Relaxed point defects in Fe8Pt (I4/mmm)

Each is one defect in a periodic cell, named by the atoms that it adds and removes. Nearby atoms may have rearranged, and its site needn't be the most stable one. Unless it was free, the lattice is the bulk crystal's, which may come from another functional.

One interstitial Si atom (Fe64Pt8Si, net moment 180.2 μB), relaxed in r2SCAN with the lattice free:
73
Lattice="-0.0639 -8.8117 5.852 8.7907 0.0246 5.7931 0.0258 8.7712 5.7912" pbc="T T T"
Fe -0.023 -2.982 2.941
Fe 2.904 -0.084 2.945
Fe 1.564 4.485 4.241
Fe 1.527 1.434 4.334
Fe 4.395 1.455 4.343
Fe 1.403 -4.439 4.425
Fe 1.444 -1.587 4.397
Fe 4.143 -1.701 4.593
Fe 0.251 3.146 5.515
Fe 2.902 -0.038 5.85
Fe 5.807 -0.046 5.817
Fe 2.91 2.867 5.779
Fe 5.903 2.868 5.793
Fe 0.029 5.822 5.777
Fe 2.819 -5.956 5.861
Fe 2.763 -3 5.915
Fe 1.527 1.495 7.246
Fe 1.441 -7.353 7.318
Fe 1.37 -4.472 7.321
Pt 4.357 -4.446 7.292
Fe 1.464 -1.554 7.298
Fe 4.369 -1.485 7.288
Fe 7.261 -1.526 7.257
Fe 4.384 1.415 7.259
Fe 7.26 1.479 7.252
Fe 1.469 4.379 7.265
Pt 4.39 4.359 7.252
Fe 1.519 7.226 7.252
Fe 5.923 -5.872 8.702
Fe 2.88 -2.894 8.705
Fe 5.878 -2.913 8.724
Pt 0.028 -0.021 8.715
Fe 2.938 -0.03 8.72
Fe 5.826 -0.024 8.714
Pt 8.773 -0.027 8.71
Fe 2.878 2.838 8.726
Fe 5.881 2.851 8.714
Fe 8.792 2.938 8.68
Fe 2.854 5.813 8.714
Fe 5.868 5.845 8.733
Fe 2.835 -5.954 8.751
Fe 0.052 2.954 8.841
Si 5.383 8.298 9.144
Fe 7.315 4.401 10.115
Fe 7.312 7.246 10.135
Fe 7.209 -7.325 10.205
Pt 4.365 -4.43 10.178
Fe 7.302 -4.409 10.211
Fe 1.486 -1.543 10.177
Fe 4.362 -1.491 10.159
Fe 7.256 -1.548 10.171
Fe 1.497 1.443 10.206
Fe 4.357 1.396 10.17
Fe 7.291 1.501 10.152
Pt 4.358 4.312 10.201
Fe 2.859 -2.924 11.641
Fe 5.848 -2.929 11.64
Fe 2.902 -0.075 11.629
Fe 5.802 -0.053 11.556
Pt 8.749 -0.064 11.631
Fe 5.858 2.798 11.641
Fe 5.905 5.836 11.63
Pt 8.809 8.76 11.589
Fe 8.722 -5.881 11.667
Fe 8.729 -2.995 11.654
Fe 7.83 2.029 12.714
Fe 7.39 4.423 13.039
Fe 7.265 -4.431 13.11
Fe 7.212 -1.59 13.121
Fe 4.339 -1.512 13.062
Fe 4.267 1.346 13.116
Fe 6.49 0.685 13.732
Fe 8.733 -2.969 14.534
